Relaxed structures from a DFT study of a regular Si-O bond near the interface of HfO2/SiO2 on Si0.75Ge0.25(001) strained to Si

They can include metastable forms and reference structures, such as a clean host or a free molecule. Learned potentials proposed many of the starting structures, and made any amorphous part.

A reaction's end (Ge22H6Hf33O131Si100), relaxed in r2SCAN:
292
Lattice="10.8885 0 0 0 10.8885 0 1.0626 -0.3853 38.1647" pbc="T T T"
O 2.753 2.802 0.075
O 8.213 8.177 0.108
Si 3.97 3.886 0.221
Si 9.396 9.293 0.189
Si 3.96 9.415 0.244
Si 1.516 1.772 0.326
Si 1.908 7.074 0.295
Si 7.124 7.005 0.383
Si 7.424 1.827 0.483
Si 9.053 3.601 0.467
Ge 2.736 0.08 1.525
Si 0.147 8.156 1.486
Si 8.432 0.077 1.621
Si 5.589 2.795 1.594
Si 2.988 5.533 1.631
Ge 5.483 8.203 1.581
Ge 10.861 2.781 1.741
Ge 8.212 5.418 1.716
Si 4.191 1.407 2.913
Si 9.701 6.825 2.943
Si 1.415 9.553 2.946
Ge 6.903 9.648 2.916
Ge 1.451 4.247 2.965
Si 6.815 4.126 3.111
Si 4.24 6.847 3.088
Si 9.668 1.329 3.157
Si 5.504 0.068 4.332
Ge 2.817 2.769 4.318
Si 2.803 8.233 4.34
Ge 8.274 8.2 4.297
Si 0.151 -0.014 4.445
Si 8.238 2.747 4.401
Si 10.981 5.539 4.402
Si 5.545 5.508 4.487
Si 6.854 1.398 5.708
Si 4.136 4.141 5.739
Si 9.62 4.138 5.745
Si 1.448 6.89 5.717
Si 4.17 9.59 5.728
Si 9.6 9.559 5.723
Si 1.473 1.411 5.768
Si 6.926 6.882 5.784
Ge 8.228 0.047 7.097
Si 2.846 0.083 7.119
Ge 5.479 2.742 7.088
Si 10.978 2.777 7.121
Ge 2.778 5.51 7.115
Si 8.289 5.523 7.121
Si 5.531 8.239 7.124
Ge 10.914 8.175 7.102
Ge 1.39 9.622 8.44
Si 4.159 1.415 8.546
Si 9.593 1.436 8.478
Si 1.417 4.146 8.518
Ge 6.856 4.172 8.452
Si 4.172 6.865 8.484
Si 6.875 9.585 8.521
Si 9.599 6.831 8.565
Si 10.901 0.065 9.838
Ge 2.741 8.205 9.829
Si 5.553 0.081 9.894
Si 2.812 2.829 9.874
Ge 8.221 2.799 9.879
Si 5.482 5.49 9.861
Si 10.966 5.478 9.931
Si 8.232 8.228 9.888
Si 1.388 1.45 11.102
Si 4.117 9.599 11.121
Si 6.849 6.829 11.178
Si 6.867 1.465 11.312
Si 4.166 4.168 11.317
Si 9.569 4.155 11.281
Si 1.421 6.85 11.3
Si 9.578 9.607 11.27
Ge 2.786 0.135 12.448
Ge 5.362 8.132 12.46
Si 8.224 0.098 12.643
Ge 10.9 2.673 12.571
Si 10.951 8.242 12.635
Si 5.527 2.821 12.733
Si 2.814 5.546 12.692
Ge 8.211 5.561 12.665
Ge 6.656 9.623 13.774
Ge 1.367 4.136 13.928
Si 1.52 9.614 13.864
Si 4.093 1.413 13.98
Si 9.636 1.294 14.114
Si 6.895 4.171 14.147
Si 4.13 6.908 14.133
Si 9.545 7.019 14.069
Si 2.481 2.522 15.237
Si 10.709 5.348 15.23
Si 7.841 8.259 15.213
Si 4.938 10.488 15.19
Si 8.604 3.006 15.326
Si 3.213 8.8 15.258
Si 0.452 0.13 15.382
Si 5.819 5.876 15.43
O 1.439 1.375 15.806
O 9.651 4.198 15.797
O 6.905 7.049 15.806
H 0.615 5.925 16.335
O 7.974 9.53 16.267
H 5.384 -0.059 16.569
O 3.108 3.229 16.564
O 8.15 2.219 16.686
O 2.567 8.647 16.793
O 11.215 10.114 16.802
O 5.26 5.434 16.898
H 9.792 8.669 16.977
H 8.027 9.321 17.205
O 9.4 7.861 17.34
Si 1.443 9.327 17.749
Si 2.742 3.312 18.135
Si 7.939 2.675 18.22
O 6.584 3.56 18.194
O 1.197 3.804 18.295
Si 5.427 4.681 18.306
O 10.354 5.772 18.417
Si 10.194 7.342 18.647
O 0.692 8.183 18.634
O 9.352 3.355 18.698
O 2.926 1.874 18.821
O 3.93 4.232 18.761
O 2.148 10.298 18.819
Si 10.676 4.287 18.949
O 7.555 1.426 19.156
O 6.01 5.61 19.505
Si 2.245 0.745 19.73
O 9.278 7.606 19.976
O 0.737 1.266 20.093
O 6.851 9.971 20.174
Si 7.686 0.47 20.444
O 10.885 4.454 20.531
O 9.297 0.214 20.602
Si 6.456 5.146 21
O 3.083 0.502 21.081
Si 10.553 0.98 21.251
O 7.91 4.492 21.259
Hf 6.093 8.727 21.499
O 5.345 4.108 21.609
Si 9.307 7.906 21.561
O 6.459 6.593 21.747
O 7.222 1.113 21.844
O 3.299 5.695 21.859
O 10.381 8.956 21.955
O 10.104 2.316 22.136
Hf 9.768 4.36 22.081
O 4.237 8.156 22.063
O 2.916 3.074 22.346
O 1.623 7.668 22.332
O 7.921 8.464 22.299
Si 3.946 4.301 22.373
O 9.442 6.494 22.396
O 11.256 0.249 22.518
Si 3.082 7.133 22.555
O 5.518 10.184 22.766
Hf 3.213 0.987 22.994
O 11.346 4.741 23.37
Hf 0.808 9.197 23.374
O 2.71 9.893 23.489
Hf 7.631 6.555 23.573
Hf 6.665 0.78 23.725
O 4.981 1.879 23.759
O 1.678 1.774 23.974
O 3.903 4.526 24.036
O 6.52 4.921 24.022
Hf 10.519 1.483 24.156
O 8.482 1.915 24.22
O 8.912 4.78 24.188
O 3.409 7.143 24.233
O 5.94 7.538 24.268
Hf 4.526 9.126 24.325
Hf 1.913 3.781 24.393
Hf 10.483 5.981 24.932
O 11.535 7.769 24.869
O 10.704 10.541 24.921
O 8.786 7.396 25.004
O 6.28 10.091 25.091
Hf 7.556 3.531 25.227
Hf 5.086 5.846 25.184
O 3.773 0.293 25.262
O 11.052 3.01 25.463
O 6.636 1.606 25.743
O 1.432 5.425 25.676
Hf 4.594 2.136 25.912
O 2.779 2.964 26.117
O 5.638 3.946 26.138
Hf 2.216 7.261 26.216
O 3.768 8.722 26.221
O 6.75 6.207 26.515
O 3.811 5.963 26.706
O 8.649 9.715 26.716
O 9.842 5.937 26.807
O 1.497 0.719 27.036
Hf 8.341 7.531 26.988
Hf 10.566 10.364 26.986
Hf 6.873 10.593 26.958
O 8.042 3.702 27.115
O 1.33 9.067 27.061
Hf 3.065 10.423 27.095
O 9.958 1.393 27.225
Hf 0.979 2.656 27.358
O 4.733 0.846 27.551
O 6.529 8.766 27.746
Hf 6.55 4.863 28.091
O 10.019 7.896 28.208
O 2 6.856 28.269
O 7.304 1.077 28.395
O 10.43 3.854 28.396
O 2.269 3.739 28.517
Hf 8.918 2.437 28.575
O 4.933 3.631 28.654
Hf 3.425 5.407 28.692
O 8.064 6.122 28.739
Hf 9.995 5.795 28.94
O 5.263 6.339 29.042
O 2.805 9.675 29.058
O 10.652 10.281 29.06
Hf 0.875 8.457 29.168
Hf 5.624 1.832 29.392
O 0.942 1.808 29.526
O 7.325 3.409 29.59
Hf 5.777 8.284 29.57
O 5.437 10.445 29.855
O 3.748 1.465 30.077
O 11.105 6.881 30.298
Hf 2.365 2.915 30.391
O 9.306 1.836 30.472
O 7.397 8.159 30.535
O 2.923 5.063 30.57
Hf 3.633 10.325 30.709
Hf 10.915 0.436 30.775
O 9.543 4.63 30.899
O 4.412 8.426 31.07
O 0.93 9.313 31.073
O 5.853 2.468 31.419
Hf 7.937 3.199 31.579
O 1.957 0.815 31.774
O 1.048 3.643 31.828
Si 10.573 4.464 32.123
Si 7.712 8.349 32.108
O 7.06 4.887 32.219
O 3.488 3.326 32.256
Hf 11.162 7.821 32.318
O 2.385 7.169 32.435
O 9.169 7.778 32.373
O 9.88 0.04 32.459
O 7.464 9.895 32.485
Hf 2.508 5.14 32.637
Si 4.829 2.559 32.688
O 7.798 1.65 32.794
O 11.228 5.767 32.803
O 6.487 7.541 32.91
O 3.214 9.795 32.881
Si 8.403 0.193 33.095
O 4.266 1.071 33.061
O 4.705 5.896 33.1
Hf 4.046 7.907 33.136
Si 2.75 0.434 33.167
O 9.722 3.552 33.206
Si 6.355 5.888 33.237
O 5.425 3.298 34.013
O 11.175 8.704 34.092
O 1.901 0.745 34.466
O 2.415 5.151 34.596
O 7.159 5.788 34.649
O 8.233 0.025 34.718
Si 9.938 3.403 34.872
O 3.396 7.56 34.987
O 11.467 2.856 35.192
O 8.741 2.479 35.405
O 9.607 4.886 35.408
O 9.226 7.441 35.381
O 3.448 2.515 35.471
Si 5.073 2.776 35.535
Si 10.72 8.118 35.517
Si 1.914 1.939 35.575
Si 8.457 6.032 35.604
Si 2.401 6.41 35.608
Si 7.758 1.211 35.708
O 6.146 1.538 35.664
O 11.784 6.955 35.876
O 5.391 3.78 36.779
O 10.76 9.2 36.757
O 1.794 1.26 37.037
O 2.783 5.836 37.082
O 7.825 5.967 37.096
O 8.066 0.756 37.215
H 5.662 9.603 37.195
H 10.618 3.645 37.313
O 3.892 7.941 37.949

A reaction's end (Ge22H6Hf33O131Si100), relaxed in HSE06:
292
Lattice="10.8885 0 0 0 10.8885 0 1.0626 -0.3853 38.1647" pbc="T T T"
O 2.848 2.759 0.111
Si 4.052 3.854 0.235
O 8.318 8.135 0.157
Si 9.483 9.266 0.21
Si 1.602 1.741 0.341
Si 2.005 7.064 0.297
Si 4.073 9.393 0.289
Si 7.21 6.982 0.411
Si 7.502 1.798 0.503
Si 9.138 3.563 0.504
Si 0.251 8.136 1.507
Si 8.521 0.047 1.641
Ge 2.833 0.055 1.558
Si 5.68 2.772 1.623
Si 3.075 5.507 1.638
Ge 5.589 8.18 1.637
Ge 8.305 5.387 1.744
Ge 0.068 2.75 1.772
Si 4.3 1.374 2.948
Ge 1.56 4.214 2.994
Si 9.815 6.788 2.964
Si 1.521 9.519 2.978
Ge 7.022 9.615 2.972
Si 6.916 4.09 3.143
Si 4.337 6.802 3.115
Si 9.768 1.288 3.181
Ge 8.406 8.158 4.345
Si 5.617 0.041 4.376
Ge 2.933 2.738 4.355
Si 8.349 2.712 4.426
Si 0.204 5.506 4.435
Si 2.915 8.198 4.37
Si 5.652 5.473 4.518
Si 0.262 10.841 4.473
Si 1.591 1.369 5.801
Si 6.979 1.368 5.75
Si 4.258 4.106 5.783
Si 9.737 4.095 5.776
Si 7.045 6.832 5.822
Si 1.569 6.853 5.751
Si 4.288 9.548 5.766
Si 9.743 9.518 5.772
Ge 8.359 0.004 7.131
Ge 5.614 2.718 7.138
Si 2.97 0.045 7.158
Si 0.212 2.733 7.153
Ge 2.907 5.483 7.157
Si 8.414 5.473 7.163
Ge 11.071 8.147 7.165
Si 5.66 8.196 7.16
Si 9.74 1.372 8.518
Si 1.543 4.106 8.542
Ge 7.001 4.122 8.531
Si 4.32 6.822 8.537
Ge 1.573 9.57 8.532
Si 4.295 1.371 8.58
Si 9.726 6.798 8.592
Si 7.01 9.537 8.555
Si 5.693 0.031 9.924
Si 11.039 0.004 9.898
Ge 8.36 2.701 9.939
Si 2.95 2.796 9.889
Si 11.097 5.448 9.941
Si 5.633 5.47 9.932
Ge 2.965 8.178 9.945
Si 8.362 8.184 9.931
Si 1.554 1.398 11.115
Si 4.311 4.116 11.343
Si 9.703 4.115 11.274
Si 1.562 6.809 11.314
Si 6.985 6.829 11.272
Si 9.697 9.545 11.336
Si 4.377 9.564 11.276
Si 7.001 1.347 11.386
Ge 2.961 0.11 12.492
Ge 11.058 2.658 12.529
Si 2.982 5.539 12.685
Ge 8.331 5.476 12.68
Ge 5.685 8.19 12.734
Si 11.094 8.182 12.664
Si 8.34 -0.023 12.778
Si 5.661 2.736 12.75
Ge 1.568 4.076 13.862
Si 1.644 9.597 13.854
Si 9.768 1.316 14.047
Si 4.288 1.334 14.061
Si 9.743 6.849 14.06
Si 6.983 4.104 14.152
Si 4.237 6.912 14.171
Ge 7.042 9.521 14.327
Si 2.64 2.505 15.212
Si 10.916 5.209 15.207
Si 0.548 0.179 15.276
Si 8.711 2.962 15.303
Si 3.256 8.773 15.327
Si 5.842 5.766 15.437
Si 5.056 10.412 15.367
Si 8.259 7.834 15.612
O 1.566 1.38 15.707
O 9.812 4.101 15.757
O 7.052 6.771 15.882
H 0.787 5.811 16.321
O 8.193 2.19 16.648
O 3.058 3.299 16.564
O 11.201 10.254 16.683
H 5.295 -0.062 16.783
O 2.487 8.668 16.805
O 5.124 5.43 16.869
O 8.898 8.076 17.11
Si 1.288 9.38 17.661
O 6.499 3.56 17.999
Si 7.892 2.737 18.14
Si 2.588 3.371 18.108
O 1.085 3.998 18.234
Si 5.316 4.615 18.241
O 10.066 5.935 18.157
Si 9.801 7.518 18.351
O 11.228 8.271 18.354
O 9.247 3.507 18.603
O 2.672 1.899 18.731
H 5.618 8.569 18.684
O 3.84 4.193 18.766
Si 10.521 4.514 18.808
O 1.967 10.276 18.819
O 7.486 1.57 19.143
H 5.484 7.091 19.293
O 5.93 5.546 19.439
O 5.284 8.055 19.426
Si 2.066 0.758 19.682
O 9.014 7.765 19.769
O 0.568 1.274 20.051
O 6.669 10.185 20.152
Si 7.544 0.622 20.439
O 10.714 4.732 20.38
O 9.13 0.296 20.616
O 2.928 0.572 21.023
Si 6.369 5.154 20.985
Si 10.402 1.047 21.227
O 7.811 4.502 21.216
Si 9.156 7.991 21.375
Hf 5.933 8.805 21.362
O 5.25 4.131 21.577
O 6.332 6.625 21.668
O 7.088 1.29 21.823
O 3.261 5.771 21.836
O 10.314 8.938 21.799
Hf 9.703 4.471 21.996
O 10.049 2.426 22.073
O 7.784 8.547 22.142
O 9.269 6.57 22.205
O 4.16 8.24 22.185
O 2.827 3.149 22.326
O 1.554 7.709 22.314
Si 3.869 4.361 22.358
O 11.042 0.277 22.497
Si 3.002 7.179 22.575
O 5.331 10.327 22.707
Hf 3.145 1.014 22.945
O 11.271 4.817 23.309
Hf 0.678 9.232 23.3
Hf 7.544 6.644 23.486
O 2.56 9.964 23.466
Hf 6.544 0.852 23.677
O 4.873 1.969 23.746
O 1.586 1.811 23.891
O 3.828 4.591 24.01
O 6.459 5.002 23.983
Hf 10.432 1.537 24.12
O 8.843 4.863 24.094
O 8.407 1.982 24.181
O 3.317 7.174 24.242
O 5.868 7.587 24.25
Hf 1.831 3.82 24.337
Hf 4.448 9.182 24.26
O 11.447 7.816 24.826
Hf 10.411 6.024 24.897
O 8.714 7.432 24.941
O 10.627 10.599 24.896
O 6.232 10.135 25.02
O 3.721 0.332 25.224
Hf 7.494 3.599 25.174
Hf 5.028 5.9 25.164
O 10.994 3.063 25.42
O 1.358 5.472 25.628
O 6.559 1.662 25.684
Hf 4.524 2.187 25.874
O 2.701 3.006 26.059
O 5.579 3.998 26.095
Hf 2.148 7.305 26.172
O 3.694 8.77 26.172
O 6.693 6.249 26.5
O 3.745 6.012 26.683
O 8.601 9.751 26.682
O 9.764 5.981 26.769
Hf 6.818 -0.257 26.892
Hf 8.289 7.566 26.943
Hf 10.521 10.414 26.949
O 1.451 0.762 27.011
O 1.27 9.107 27.034
O 7.977 3.735 27.072
Hf 3.015 10.457 27.061
O 9.926 1.443 27.2
Hf 0.931 2.7 27.321
O 4.684 0.882 27.51
O 6.489 8.816 27.715
Hf 6.504 4.9 28.064
O 1.938 6.89 28.236
O 9.967 7.915 28.181
O 7.254 1.118 28.333
O 10.376 3.897 28.363
Hf 8.864 2.478 28.536
O 2.232 3.773 28.488
O 4.901 3.66 28.63
Hf 3.371 5.457 28.659
O 8.016 6.156 28.717
Hf 9.947 5.842 28.908
O 5.212 6.382 29.013
O 2.769 9.703 29.026
O 10.614 10.313 29.03
Hf 0.826 8.494 29.134
Hf 5.589 1.855 29.36
O 0.917 1.851 29.522
Hf 5.763 8.324 29.547
O 7.291 3.442 29.57
O 5.397 10.473 29.817
O 3.724 1.491 30.061
O 11.056 6.922 30.274
O 9.26 1.85 30.427
Hf 2.352 2.953 30.365
O 2.891 5.088 30.544
O 7.375 8.212 30.531
Hf 10.887 0.469 30.741
Hf 3.597 10.35 30.68
O 9.538 4.626 30.919
O 0.905 9.341 31.042
O 4.406 8.466 31.054
O 5.851 2.473 31.406
Hf 7.924 3.218 31.556
O 1.943 0.828 31.765
O 1.061 3.667 31.828
Si 10.581 4.475 32.131
Si 7.713 8.395 32.097
O 3.508 3.368 32.227
O 7.073 4.902 32.247
Hf 11.16 7.845 32.297
O 9.879 0.078 32.438
O 2.396 7.194 32.422
O 9.171 7.832 32.355
O 7.465 9.935 32.489
Hf 2.514 5.167 32.619
Si 4.828 2.579 32.674
O 7.816 1.689 32.799
O 11.239 5.792 32.776
O 6.508 7.572 32.909
O 3.212 9.822 32.862
O 4.249 1.102 33.047
Si 8.413 0.23 33.089
O 4.734 5.935 33.106
Hf 4.057 7.935 33.116
Si 2.743 0.455 33.152
O 9.776 3.565 33.243
Si 6.381 5.924 33.249
O 5.429 3.291 34.012
O 11.189 8.693 34.094
O 1.921 0.766 34.469
O 2.442 5.185 34.582
O 8.269 0.048 34.713
O 7.191 5.83 34.663
Si 9.987 3.412 34.898
O 3.424 7.594 34.977
O 11.512 2.864 35.245
O 8.801 2.478 35.434
O 9.63 4.886 35.442
O 9.269 7.441 35.412
O 3.489 2.51 35.501
Si 5.113 2.768 35.537
Si 10.763 8.116 35.526
Si 1.958 1.935 35.599
Si 8.49 6.04 35.624
Si 2.449 6.435 35.599
Si 7.809 1.219 35.721
O 6.199 1.545 35.669
O 11.833 6.965 35.89
O 5.445 3.756 36.795
O 10.815 9.186 36.78
O 1.87 1.239 37.058
O 2.855 5.864 37.071
O 7.871 5.977 37.123
O 8.116 0.761 37.23
H 5.788 9.583 37.25
H 10.694 3.613 37.351
O 4.015 7.918 37.985

A reaction's end (Ge22H6Hf33O131Si100), relaxed in HSE06:
292
Lattice="10.8885 0 0 0 10.8885 0 1.0626 -0.3853 38.1647" pbc="T T T"
O 2.793 2.823 0.099
O 8.257 8.196 0.14
Si 4.004 3.911 0.222
Si 9.431 9.317 0.198
Si 4.006 9.438 0.228
Si 1.559 1.792 0.339
Si 1.951 7.107 0.297
Si 7.164 7.03 0.397
Si 7.46 1.851 0.493
Si 9.089 3.618 0.468
Ge 2.791 0.104 1.516
Si 0.196 8.19 1.481
Si 8.478 0.106 1.62
Si 5.632 2.831 1.592
Si 3.034 5.566 1.624
Ge 5.526 8.238 1.579
Ge 10.902 2.813 1.741
Ge 8.263 5.44 1.715
Si 4.244 1.434 2.898
Si 9.758 6.851 2.925
Si 1.467 9.583 2.931
Ge 6.951 9.679 2.909
Ge 1.498 4.283 2.951
Si 9.716 1.356 3.148
Si 6.863 4.154 3.103
Si 4.289 6.875 3.078
Si 5.557 0.104 4.317
Ge 2.87 2.802 4.289
Ge 8.333 8.227 4.271
Si 2.857 8.268 4.317
Si 0.211 0.019 4.422
Si 8.291 2.778 4.38
Si 0.146 5.574 4.386
Si 5.601 5.543 4.469
Si 1.531 1.445 5.736
Si 6.911 1.433 5.683
Si 4.191 4.174 5.705
Si 9.674 4.17 5.715
Si 1.504 6.928 5.688
Si 4.224 9.623 5.701
Si 9.665 9.589 5.686
Si 6.987 6.913 5.756
Ge 8.294 0.075 7.05
Si 2.906 0.123 7.082
Ge 5.539 2.784 7.053
Si 11.04 2.812 7.079
Ge 2.842 5.552 7.073
Si 8.351 5.557 7.087
Ge 10.982 8.219 7.071
Si 5.595 8.273 7.083
Si 9.663 1.46 8.422
Ge 6.916 4.211 8.418
Si 4.247 6.899 8.439
Ge 1.467 9.661 8.412
Si 4.22 1.453 8.501
Si 1.48 4.187 8.461
Si 9.66 6.875 8.516
Si 6.941 9.618 8.469
Si 5.623 0.116 9.828
Si 10.965 0.102 9.794
Ge 8.283 2.811 9.812
Si 2.883 2.884 9.81
Si 5.547 5.537 9.827
Ge 2.846 8.254 9.789
Si 8.285 8.26 9.836
Si 11.039 5.53 9.857
Si 1.469 1.5 11.022
Si 6.905 6.883 11.148
Si 4.236 9.637 11.092
Si 9.631 4.197 11.162
Si 1.512 6.892 11.219
Si 9.625 9.64 11.205
Si 6.919 1.488 11.252
Si 4.233 4.206 11.27
Ge 2.897 0.209 12.355
Ge 10.977 2.762 12.444
Ge 5.476 8.204 12.495
Si 11.031 8.279 12.521
Si 8.261 0.118 12.583
Ge 8.265 5.547 12.566
Si 2.905 5.617 12.627
Si 5.595 2.848 12.675
Si 1.59 9.688 13.701
Ge 1.446 4.199 13.814
Si 4.184 1.447 13.944
Si 9.675 1.409 13.933
Si 9.663 6.968 13.9
Ge 6.779 9.666 13.881
Si 6.945 4.2 14.086
Si 4.194 6.958 14.122
Si 0.487 0.279 15.105
Si 2.55 2.608 15.128
Si 8.051 8.154 15.112
Si 10.786 5.352 15.158
Si 3.189 8.85 15.173
Si 4.964 10.508 15.199
Si 8.653 3.035 15.254
Si 5.894 5.891 15.409
O 1.486 1.463 15.628
O 9.711 4.215 15.697
O 7.04 7.021 15.726
H 0.621 5.951 16.294
O 8.586 9.031 16.392
H 9.448 9.478 16.4
O 3.057 3.379 16.463
O 11.057 10.283 16.474
H 5.356 -0.028 16.592
O 8.234 2.22 16.608
O 2.374 8.712 16.619
O 5.38 5.428 16.884
Si 1.158 9.396 17.456
H 8.248 8.286 17.822
Si 2.716 3.368 18.043
O 6.609 3.464 18.135
O 11.062 8.294 18.066
Si 8.013 2.655 18.154
O 1.218 3.958 18.293
Si 5.494 4.62 18.274
O 10.283 5.871 18.383
O 2.775 1.845 18.547
O 9.371 3.431 18.61
O 8.43 7.749 18.613
O 1.805 10.299 18.612
O 3.984 4.164 18.687
Si 9.977 7.385 18.842
Si 10.659 4.397 18.911
O 7.746 1.404 19.12
Si 2.092 0.739 19.485
O 6.087 5.517 19.489
O 0.654 1.351 19.982
O 6.865 10.012 20.157
Si 7.732 0.464 20.437
O 10.175 7.608 20.425
O 10.798 4.51 20.504
O 9.328 0.17 20.741
O 3.008 0.416 20.758
Si 6.38 5.178 21.045
Si 10.609 1.004 21.24
Hf 6.053 8.654 21.356
O 7.896 4.79 21.504
O 5.314 4.091 21.586
O 4.132 8.195 21.701
O 7.186 1.174 21.781
O 3.196 5.718 21.808
O 6.126 6.563 21.816
Si 9.532 7.914 21.843
O 2.984 3.006 21.879
O 7.923 8.113 22.014
O 10.144 2.321 22.141
Hf 9.82 4.387 22.14
Si 3.843 4.29 22.228
O 1.589 7.806 22.31
O 0.653 0.315 22.399
Si 3.066 7.218 22.421
Hf 3.003 1.089 22.617
O 10.102 9.143 22.631
O 9.669 6.512 22.706
O 5.742 9.964 22.776
O 11.345 4.69 23.441
O 2.885 10.012 23.429
Hf 7.569 6.474 23.466
Hf 0.944 9.29 23.493
Hf 6.634 0.741 23.639
O 4.804 1.614 23.656
O 1.717 1.993 23.875
O 3.796 4.421 23.916
O 6.471 4.86 24.026
O 3.428 7.212 24.098
Hf 10.578 1.576 24.171
O 8.507 1.87 24.23
O 8.885 4.724 24.211
O 5.933 7.482 24.296
Hf 4.55 9.179 24.406
Hf 1.89 3.892 24.622
Hf 10.396 6.074 24.881
O 11.56 7.833 24.926
O 10.887 -0.208 24.967
O 8.659 7.357 24.976
Hf 5.05 5.806 25.148
O 6.282 10.1 25.117
Hf 7.516 3.495 25.231
O 3.781 0.147 25.476
O 6.56 1.611 25.624
O 11.056 2.956 25.566
Hf 4.517 2.032 25.821
O 1.305 5.483 25.757
O 5.57 3.895 26.122
O 2.756 2.941 26.212
Hf 2.191 7.274 26.285
O 3.758 8.649 26.28
O 6.66 6.199 26.53
O 3.73 5.893 26.661
O 8.684 9.722 26.673
O 9.754 5.975 26.778
Hf 6.921 10.606 26.947
Hf 8.291 7.515 26.959
Hf 10.591 10.377 27.018
O 7.98 3.683 27.126
O 1.34 9.068 27.142
O 1.535 0.692 27.179
Hf 3.087 10.376 27.233
O 9.967 1.379 27.322
Hf 0.967 2.609 27.476
O 4.739 0.934 27.596
O 6.559 8.809 27.766
Hf 6.511 4.869 28.081
O 9.998 7.882 28.218
O 1.989 6.857 28.311
O 7.288 1.107 28.37
O 10.39 3.874 28.409
Hf 8.887 2.46 28.605
O 2.233 3.745 28.586
O 4.904 3.699 28.719
Hf 3.416 5.404 28.718
O 8.018 6.127 28.733
Hf 9.952 5.817 28.925
O 5.218 6.391 29.026
O 10.64 10.274 29.084
Hf 0.835 8.45 29.218
O 2.792 9.62 29.193
Hf 5.598 1.863 29.366
O 0.915 1.823 29.595
O 7.291 3.408 29.611
Hf 5.789 8.302 29.588
O 5.435 10.443 29.839
O 3.744 1.466 30.112
O 11.058 6.866 30.32
Hf 2.365 2.917 30.442
O 9.261 1.822 30.492
O 2.93 5.056 30.605
O 7.394 8.157 30.576
Hf 10.882 0.426 30.81
Hf 3.679 10.34 30.775
O 9.52 4.607 30.936
O 4.479 8.455 31.139
O 11.714 9.303 31.119
O 5.835 2.466 31.437
Hf 7.907 3.194 31.6
O 1.939 0.793 31.805
O 1.044 3.648 31.86
Si 10.559 4.452 32.148
Si 7.698 8.354 32.146
O 3.474 3.323 32.3
O 7.053 4.886 32.263
O 2.385 7.17 32.45
O 9.146 7.78 32.427
Hf 11.131 7.802 32.352
O 9.857 0.065 32.501
O 7.451 9.899 32.518
Si 4.817 2.548 32.702
Hf 2.494 5.145 32.659
O 7.773 1.657 32.833
O 11.219 5.754 32.822
O 3.204 9.789 32.915
O 6.485 7.543 32.956
Si 8.381 0.204 33.126
O 4.249 1.056 33.057
O 4.711 5.9 33.148
Si 2.732 0.423 33.194
O 9.732 3.541 33.246
Hf 4.049 7.9 33.16
Si 6.358 5.892 33.276
O 5.421 3.274 34.028
O 11.178 8.695 34.118
O 1.904 0.748 34.499
O 2.406 5.173 34.621
O 8.216 0.026 34.748
O 7.17 5.796 34.684
Si 9.948 3.399 34.902
O 3.397 7.578 35.015
O 11.476 2.855 35.232
O 8.759 2.471 35.44
O 9.608 4.878 35.44
O 9.245 7.438 35.418
O 3.456 2.515 35.497
Si 10.733 8.123 35.544
Si 1.925 1.941 35.602
Si 5.079 2.775 35.551
Si 8.47 6.034 35.63
Si 2.41 6.429 35.629
Si 7.763 1.216 35.735
O 6.153 1.546 35.703
O 11.798 6.972 35.923
O 5.405 3.794 36.781
O 10.775 9.221 36.769
O 1.825 1.264 37.063
O 2.808 5.859 37.1
O 7.845 5.985 37.124
O 8.075 0.768 37.243
H 5.706 9.62 37.177
H 10.652 3.666 37.318
O 3.937 7.967 37.95
